Relaxed surfaces of Zr6CoGa2 (P-62m)

Miller indices refer to the conventional cell with roughly a = 7.8 Å, c = 3.4 Å. A slab's termination, or an adsorbate's site, needn't be the most stable one. Unless it was free, the lattice is the bulk crystal's, which may come from another functional.

A (11-20) slab (3 Co, 6 Ga and 18 Zr atoms, net moment 3.1 μB), relaxed in r2SCAN with the first 9 atoms held:
27
Lattice="3.3629 0 0 0 13.552 0 0 0 25.7342" pbc="T T F"
Zr 1.681 6.776 11.412
Zr 0 4.031 11.767
Zr 0 9.521 11.767
Zr 0 0 12.609
Ga 1.681 2.259 13.352
Co 0 6.776 13.352
Ga 1.681 11.293 13.352
Zr 1.681 5.096 14.322
Zr 1.681 8.456 14.322
Zr 1.681 0 7.559
Zr 0 2.757 8.043
Zr 0 10.795 8.043
Zr 0 6.776 8.807
Co 0 0 9.368
Ga 1.681 4.565 9.475
Ga 1.681 8.987 9.475
Zr 1.681 1.683 10.414
Zr 1.681 11.868 10.414
Zr 1.681 0 15.313
Zr 0 2.692 15.688
Zr 0 10.86 15.688
Zr 0 6.776 16.59
Ga 1.681 4.518 17.171
Ga 1.681 9.034 17.171
Co 0 0 17.376
Zr 1.681 1.663 18.106
Zr 1.681 11.889 18.106

A (10-10) slab (2 Co, 4 Ga and 12 Zr atoms, net moment 3.8 μB), relaxed in r2SCAN:
18
Lattice="3.3629 0 0 0 7.8242 0 0 0 27.2652" pbc="T T F"
Zr 0 5.603 7.613
Ga 1.681 0.003 8.093
Zr 1.681 2.998 8.5
Co 0 3.828 10.149
Zr 0 0.765 10.277
Zr 1.681 5.812 10.261
Zr 1.681 2.929 11.914
Ga 1.681 7.798 12.501
Zr 0 5.473 13.003
Zr 0 1.561 14.263
Ga 1.681 3.886 14.765
Zr 1.681 6.841 15.351
Zr 1.681 1.9 17.004
Zr 0 4.677 16.989
Co 0 7.74 17.116
Zr 1.681 6.911 18.765
Ga 1.681 3.915 19.172
Zr 0 1.691 19.652

A (11-21) slab (5 Co, 10 Ga and 30 Zr atoms, net moment 4.5 μB), relaxed in r2SCAN with the first 13 atoms held:
45
Lattice="8.5163 0 0 -2.2663 8.2093 0 0 0 26.4864" pbc="T T F"
Co 2.656 3.488 11.325
Zr 4.211 5.531 11.336
Ga 6.914 1.624 12.6
Ga -0.274 7.097 12.6
Zr 6.895 4.526 12.843
Zr 2.528 7.851 12.843
Zr 4.211 2.758 13.233
Zr 1.538 4.793 13.233
Zr 1.2 1.576 13.391
Co 3.984 5.233 13.875
Zr 5.539 7.275 13.886
Ga 3.32 0.632 15.151
Ga -0.274 3.368 15.151
Ga 5.745 3.705 7.636
Ga 2.043 6.524 7.636
Zr 4.223 1.131 7.875
Zr -0.034 4.371 7.875
Zr 7.469 1.324 8.199
Zr -0.712 7.552 8.199
Zr 4.813 6.322 8.261
Co 1.331 1.748 8.733
Zr 2.927 3.845 8.849
Ga 6.858 5.306 9.996
Ga 3.29 8.023 9.996
Zr 5.554 2.682 10.284
Zr 1.107 6.067 10.284
Zr 2.861 1.006 10.651
Zr 0.208 3.025 10.651
Zr 6.083 7.99 10.768
Zr 6.123 1.418 15.471
Zr -0.262 6.279 15.471
Zr 5.548 4.53 15.846
Zr 2.891 6.554 15.846
Zr 2.547 3.346 16.057
Zr 0.634 0.833 16.421
Co 5.325 6.994 16.52
Ga 4.642 2.364 17.835
Zr 7.452 3.061 17.829
Ga 1.044 5.103 17.835
Zr 0.968 7.998 17.829
Zr 6.451 0.107 18.29
Zr 3.846 5.052 18.333
Zr -1.614 6.247 18.29
Co 0.457 0.6 18.778
Zr 1.913 2.513 18.922

A (21-30) slab (4 Co, 8 Ga and 24 Zr atoms, net moment 3.3 μB), relaxed in r2SCAN with the first 12 atoms held:
36
Lattice="3.3629 0 0 0 20.701 0 0 0 26.028" pbc="T T F"
Zr 0 19.185 11.098
Ga 1.681 5.915 11.282
Co 0 1.479 12.136
Zr 0 11.268 12.622
Zr 0 15.385 12.687
Zr 1.681 3.312 12.771
Zr 1.681 8.505 12.792
Ga 1.681 17.744 12.99
Zr 1.681 0.012 13.406
Zr 0 5.877 13.66
Ga 1.681 13.308 13.843
Co 0 8.872 14.697
Zr 0 0.552 7.665
Zr 1.681 14.417 7.723
Zr 0 17.216 7.677
Ga 1.681 2.811 7.999
Zr 0 11.803 8.714
Ga 1.681 19.241 8.772
Co 0 14.767 9.5
Zr 0 3.96 9.998
Zr 0 7.99 10.247
Zr 1.681 16.609 10.211
Zr 1.681 1.111 10.261
Ga 1.681 10.298 10.463
Zr 1.681 13.314 10.837
Zr 0 18.601 15.205
Zr 0 2.089 15.323
Zr 1.681 10.714 15.327
Zr 1.681 15.885 15.334
Ga 1.681 4.404 15.478
Zr 1.681 7.396 15.791
Zr 0 13.331 16.148
Ga 1.681 20.67 16.321
Co 0 16.257 17.349
Zr 1.681 18.034 17.76
Zr 1.681 14.742 18.321
